Relaxed structures from a DFT study of SiMe4 adsorbed on bare Rh(111)

They can include metastable forms and reference structures, such as a clean host or a free molecule. Learned potentials proposed many of the starting structures, and made any amorphous part.

A slab (C4H12Rh64Si), relaxed in r2SCAN+rVV10 with the first 32 atoms held:
81
Lattice="10.7142 0 0 -5.3571 9.2788 0 0 0 27" pbc="T T F"
Rh 0 1.546 5
Rh 2.679 1.546 5
Rh 5.357 1.546 5
Rh 8.036 1.546 5
Rh -1.339 3.866 5
Rh 1.339 3.866 5
Rh 4.018 3.866 5
Rh 6.696 3.866 5
Rh -2.679 6.186 5
Rh 0 6.186 5
Rh 2.679 6.186 5
Rh 5.357 6.186 5
Rh -4.018 8.506 5
Rh -1.339 8.506 5
Rh 1.339 8.506 5
Rh 4.018 8.506 5
Rh 1.339 0.773 7.187
Rh 4.018 0.773 7.187
Rh 6.696 0.773 7.187
Rh 9.375 0.773 7.187
Rh 0 3.093 7.187
Rh 2.679 3.093 7.187
Rh 5.357 3.093 7.187
Rh 8.036 3.093 7.187
Rh -1.339 5.413 7.187
Rh 1.339 5.413 7.187
Rh 4.018 5.413 7.187
Rh 6.696 5.413 7.187
Rh -2.679 7.732 7.187
Rh 0 7.732 7.187
Rh 2.679 7.732 7.187
Rh 5.357 7.732 7.187
Rh 2.675 0.002 9.338
Rh 5.351 0.001 9.342
Rh 8.03 0.003 9.335
Rh 10.71 0.002 9.334
Rh 1.334 2.322 9.333
Rh 4.013 2.322 9.335
Rh 6.691 2.322 9.335
Rh 9.37 2.323 9.335
Rh -0.005 4.643 9.337
Rh 2.673 4.643 9.335
Rh 5.352 4.643 9.336
Rh 8.031 4.643 9.334
Rh -1.342 6.964 9.348
Rh 1.332 6.962 9.341
Rh 4.012 6.962 9.335
Rh 6.692 6.962 9.335
Rh -0.009 1.551 11.49
Rh 2.667 1.559 11.486
Rh 5.353 1.561 11.486
Rh 8.029 1.553 11.491
Rh -1.351 3.866 11.487
Rh 1.336 3.864 11.486
Rh 4.011 3.871 11.491
Rh 6.688 3.871 11.491
Rh -2.695 6.184 11.487
Rh -0.005 6.181 11.509
Rh 2.68 6.189 11.488
Rh 5.349 6.19 11.491
Rh -4.034 8.509 11.487
Rh -1.354 8.516 11.515
Rh 1.342 8.515 11.491
Rh 4.012 8.511 11.49
H 0.466 6.108 13.643
H -1.092 8.934 13.59
H 1.732 8.694 14.107
H -2.375 8.041 14.463
H -0.918 5.483 14.577
C -1.465 8.633 14.595
C 0.046 5.991 14.665
H 3.627 0.291 15.091
H 0.74 5.327 15.186
C 1.519 8.606 15.184
Si -0.088 7.688 15.45
H 6.842 0.343 15.587
H 2.369 8.09 15.637
C -0.474 7.516 17.272
H -1.415 6.984 17.427
H -0.563 8.495 17.75
H 0.311 6.962 17.791

A slab (C4H12Rh64Si), relaxed in r2SCAN+rVV10 with the first 32 atoms held:
81
Lattice="10.7142 0 0 -5.3571 9.2788 0 0 0 27" pbc="T T F"
Rh 0 1.546 5
Rh 2.679 1.546 5
Rh 5.357 1.546 5
Rh 8.036 1.546 5
Rh -1.339 3.866 5
Rh 1.339 3.866 5
Rh 4.018 3.866 5
Rh 6.696 3.866 5
Rh -2.679 6.186 5
Rh 0 6.186 5
Rh 2.679 6.186 5
Rh 5.357 6.186 5
Rh -4.018 8.506 5
Rh -1.339 8.506 5
Rh 1.339 8.506 5
Rh 4.018 8.506 5
Rh 1.339 0.773 7.187
Rh 4.018 0.773 7.187
Rh 6.696 0.773 7.187
Rh 9.375 0.773 7.187
Rh 0 3.093 7.187
Rh 2.679 3.093 7.187
Rh 5.357 3.093 7.187
Rh 8.036 3.093 7.187
Rh -1.339 5.413 7.187
Rh 1.339 5.413 7.187
Rh 4.018 5.413 7.187
Rh 6.696 5.413 7.187
Rh -2.679 7.732 7.187
Rh 0 7.732 7.187
Rh 2.679 7.732 7.187
Rh 5.357 7.732 7.187
Rh 2.674 0.002 9.334
Rh 5.351 0.002 9.334
Rh 8.031 0.002 9.335
Rh 10.711 0.001 9.334
Rh 1.335 2.323 9.336
Rh 4.012 2.322 9.335
Rh 6.692 2.323 9.333
Rh 9.369 2.324 9.335
Rh -0.007 4.643 9.335
Rh 2.674 4.642 9.335
Rh 5.354 4.644 9.337
Rh 8.03 4.645 9.345
Rh -1.349 6.959 9.348
Rh 1.333 6.962 9.334
Rh 4.015 6.962 9.334
Rh 6.695 6.959 9.351
Rh 8.028 1.549 11.491
Rh -0.009 1.551 11.49
Rh 2.67 1.552 11.491
Rh 5.349 1.551 11.491
Rh -1.337 3.856 11.485
Rh 1.333 3.87 11.492
Rh 4.005 3.866 11.49
Rh 6.68 3.855 11.486
Rh -2.678 6.195 11.545
Rh 0.006 6.19 11.486
Rh 2.666 6.189 11.487
Rh 5.333 6.19 11.497
Rh -4.032 8.526 11.486
Rh -1.342 8.521 11.486
Rh 1.332 8.511 11.491
Rh 4.007 8.515 11.488
H -2.815 5.537 13.398
H 4.808 5.978 13.84
H -2.798 7.255 14.055
H 6.346 3.432 14.248
C -2.685 6.196 14.302
H -1.669 6.018 14.66
H 5.079 7.418 14.831
C 5.045 6.326 14.861
C 6.581 3.717 15.283
Si 6.656 5.577 15.441
H 7.533 3.246 15.541
H 4.2 6.027 15.487
H 5.806 3.283 15.921
C 7.031 6.099 17.197
H -3.616 7.186 17.28
H -2.737 5.678 17.541
H 6.247 5.761 17.879

A slab (C4H12Rh64Si), relaxed in r2SCAN+rVV10 with the first 32 atoms held:
81
Lattice="10.7142 0 0 -5.3571 9.2788 0 0 0 27" pbc="T T F"
Rh 0 1.546 5
Rh 2.679 1.546 5
Rh 5.357 1.546 5
Rh 8.036 1.546 5
Rh -1.339 3.866 5
Rh 1.339 3.866 5
Rh 4.018 3.866 5
Rh 6.696 3.866 5
Rh -2.679 6.186 5
Rh 0 6.186 5
Rh 2.679 6.186 5
Rh 5.357 6.186 5
Rh -4.018 8.506 5
Rh -1.339 8.506 5
Rh 1.339 8.506 5
Rh 4.018 8.506 5
Rh 1.339 0.773 7.187
Rh 4.018 0.773 7.187
Rh 6.696 0.773 7.187
Rh 9.375 0.773 7.187
Rh 0 3.093 7.187
Rh 2.679 3.093 7.187
Rh 5.357 3.093 7.187
Rh 8.036 3.093 7.187
Rh -1.339 5.413 7.187
Rh 1.339 5.413 7.187
Rh 4.018 5.413 7.187
Rh 6.696 5.413 7.187
Rh -2.679 7.732 7.187
Rh 0 7.732 7.187
Rh 2.679 7.732 7.187
Rh 5.357 7.732 7.187
Rh -0.003 0.005 9.337
Rh 5.35 0.004 9.335
Rh 8.031 0.002 9.336
Rh 1.336 2.321 9.35
Rh 4.01 2.321 9.346
Rh 6.691 2.323 9.334
Rh 9.372 2.322 9.334
Rh -0.003 4.64 9.333
Rh 2.674 4.641 9.334
Rh 5.352 4.641 9.333
Rh 8.031 4.643 9.334
Rh -1.345 6.964 9.335
Rh 1.335 6.962 9.336
Rh 4.013 6.962 9.336
Rh 6.692 6.963 9.334
Rh 2.674 0.011 9.351
Rh -0.023 1.548 11.497
Rh 2.681 1.545 11.545
Rh 5.364 1.551 11.485
Rh 8.024 1.551 11.487
Rh -1.351 3.876 11.487
Rh 1.325 3.891 11.488
Rh 4.018 3.884 11.483
Rh 6.69 3.872 11.49
Rh -2.687 6.189 11.491
Rh -0.008 6.191 11.49
Rh 2.671 6.193 11.492
Rh 5.35 6.19 11.491
Rh -4.031 8.497 11.483
Rh -1.338 8.496 11.487
Rh 1.333 8.509 11.492
Rh 4.007 8.507 11.49
H 2.542 2.211 13.393
H -0.529 1.845 13.841
H 2.566 0.499 14.064
C 2.685 1.559 14.3
H 1.063 4.354 14.268
H 3.705 1.738 14.644
H 10.433 0.386 14.813
C -0.297 1.478 14.857
C 1.285 4.056 15.302
Si 1.326 2.193 15.446
H 9.576 1.782 15.487
H 2.243 4.508 15.572
H 0.513 4.497 15.938
C 1.69 1.652 17.198
H 1.741 0.563 17.273
H 2.643 2.056 17.547
H 0.911 1.997 17.882

A slab (C4H12Rh64Si), relaxed in rev-vdW-DF2 with the first 32 atoms held:
81
Lattice="10.7806 0 0 -5.3903 9.3363 0 0 0 27.1674" pbc="T T F"
Rh 0 1.556 5.031
Rh 2.696 1.556 5.031
Rh 5.39 1.556 5.031
Rh 8.086 1.556 5.031
Rh -1.347 3.89 5.031
Rh 1.347 3.89 5.031
Rh 4.043 3.89 5.031
Rh 6.737 3.89 5.031
Rh -2.696 6.224 5.031
Rh 0 6.224 5.031
Rh 2.696 6.224 5.031
Rh 5.39 6.224 5.031
Rh -4.043 8.559 5.031
Rh -1.347 8.559 5.031
Rh 1.347 8.559 5.031
Rh 4.043 8.559 5.031
Rh 1.347 0.778 7.232
Rh 4.043 0.778 7.232
Rh 6.737 0.778 7.232
Rh 9.433 0.778 7.232
Rh 0 3.112 7.232
Rh 2.696 3.112 7.232
Rh 5.39 3.112 7.232
Rh 8.086 3.112 7.232
Rh -1.347 5.447 7.232
Rh 1.347 5.447 7.232
Rh 4.043 5.447 7.232
Rh 6.738 5.447 7.232
Rh -2.696 7.78 7.232
Rh 0 7.78 7.232
Rh 2.696 7.78 7.232
Rh 5.39 7.78 7.232
Rh 2.689 0.004 9.397
Rh 5.384 0.004 9.397
Rh 8.08 0.004 9.397
Rh 10.775 0.004 9.397
Rh 1.342 2.338 9.404
Rh 4.036 2.337 9.397
Rh 6.732 2.338 9.396
Rh 9.429 2.337 9.398
Rh -0.005 4.671 9.398
Rh 2.689 4.671 9.397
Rh 5.385 4.671 9.396
Rh 8.08 4.671 9.396
Rh -1.354 7.005 9.396
Rh 1.342 7.006 9.397
Rh 4.037 7.006 9.396
Rh 6.732 7.006 9.396
Rh -0.013 1.557 11.573
Rh 2.694 1.557 11.57
Rh 5.386 1.56 11.562
Rh 8.074 1.56 11.562
Rh -1.361 3.897 11.56
Rh 1.34 3.901 11.574
Rh 4.04 3.897 11.559
Rh 6.73 3.896 11.563
Rh -2.704 6.229 11.564
Rh -0.01 6.233 11.561
Rh 2.689 6.233 11.561
Rh 5.383 6.229 11.564
Rh -4.05 8.558 11.56
Rh -1.354 8.56 11.562
Rh 1.34 8.563 11.564
Rh 4.033 8.56 11.562
H 1.436 4.047 13.847
H -0.096 1.411 13.913
H 2.948 1.402 13.975
C -0.134 1.46 15.026
C 1.409 4.103 14.961
C 2.929 1.447 15.087
H 0.511 4.681 15.227
H -1.072 1.974 15.29
H 2.298 4.677 15.266
H -0.195 0.42 15.384
H 2.961 0.406 15.447
H 3.857 1.95 15.401
Si 1.39 2.358 15.667
C 1.35 2.433 17.547
H 0.455 2.964 17.904
H 2.233 2.959 17.941
H 1.339 1.423 17.984

A slab (C4H12Rh64Si), relaxed in vdW-DF2 with the first 32 atoms held:
81
Lattice="11.1738 0 0 -5.5869 9.6768 0 0 0 28.1583" pbc="T T F"
Rh 0 1.612 5.215
Rh 2.794 1.612 5.215
Rh 5.587 1.612 5.215
Rh 8.381 1.612 5.215
Rh -1.396 4.032 5.215
Rh 1.396 4.032 5.215
Rh 4.19 4.032 5.215
Rh 6.983 4.032 5.215
Rh -2.794 6.451 5.215
Rh 0 6.451 5.215
Rh 2.794 6.451 5.215
Rh 5.587 6.451 5.215
Rh -4.19 8.871 5.215
Rh -1.396 8.871 5.215
Rh 1.396 8.871 5.215
Rh 4.19 8.871 5.215
Rh 1.396 0.806 7.495
Rh 4.19 0.806 7.495
Rh 6.983 0.806 7.495
Rh 9.777 0.806 7.495
Rh 0 3.226 7.495
Rh 2.794 3.226 7.495
Rh 5.587 3.226 7.495
Rh 8.381 3.226 7.495
Rh -1.396 5.645 7.495
Rh 1.396 5.645 7.495
Rh 4.19 5.645 7.495
Rh 6.983 5.645 7.495
Rh -2.794 8.064 7.495
Rh 0 8.064 7.495
Rh 2.794 8.064 7.495
Rh 5.587 8.064 7.495
Rh 2.787 0.004 9.736
Rh 5.581 0.004 9.736
Rh 8.375 0.004 9.736
Rh 11.168 0.004 9.736
Rh 1.391 2.423 9.741
Rh 4.184 2.423 9.736
Rh 6.978 2.423 9.736
Rh 9.772 2.422 9.736
Rh -0.005 4.841 9.736
Rh 2.788 4.841 9.736
Rh 5.581 4.842 9.736
Rh 8.375 4.842 9.735
Rh -1.403 7.261 9.736
Rh 1.391 7.261 9.736
Rh 4.184 7.261 9.736
Rh 6.978 7.261 9.736
Rh -0.013 1.615 11.988
Rh 2.79 1.615 11.989
Rh 5.581 1.618 11.983
Rh 8.369 1.618 11.983
Rh -1.409 4.039 11.981
Rh 1.388 4.043 11.987
Rh 4.185 4.039 11.981
Rh 6.975 4.037 11.985
Rh -2.802 6.456 11.985
Rh -0.01 6.46 11.983
Rh 2.786 6.459 11.983
Rh 5.579 6.456 11.985
Rh -4.198 8.872 11.982
Rh -1.404 8.873 11.984
Rh 1.388 8.876 11.985
Rh 4.18 8.873 11.983
H -0.175 1.543 14.599
H 2.935 1.625 14.626
H 1.318 4.29 14.589
C -0.174 1.563 15.699
C 2.917 1.65 15.725
C 1.297 4.284 15.688
H -0.185 0.523 16.04
H -1.112 2.031 16.013
H 0.388 4.811 15.995
H 2.157 4.868 16.03
H 2.983 0.614 16.072
H 3.821 2.173 16.051
Si 1.341 2.505 16.344
C 1.323 2.523 18.239
H 1.34 1.508 18.645
H 0.426 3.018 18.621
H 2.191 3.054 18.638
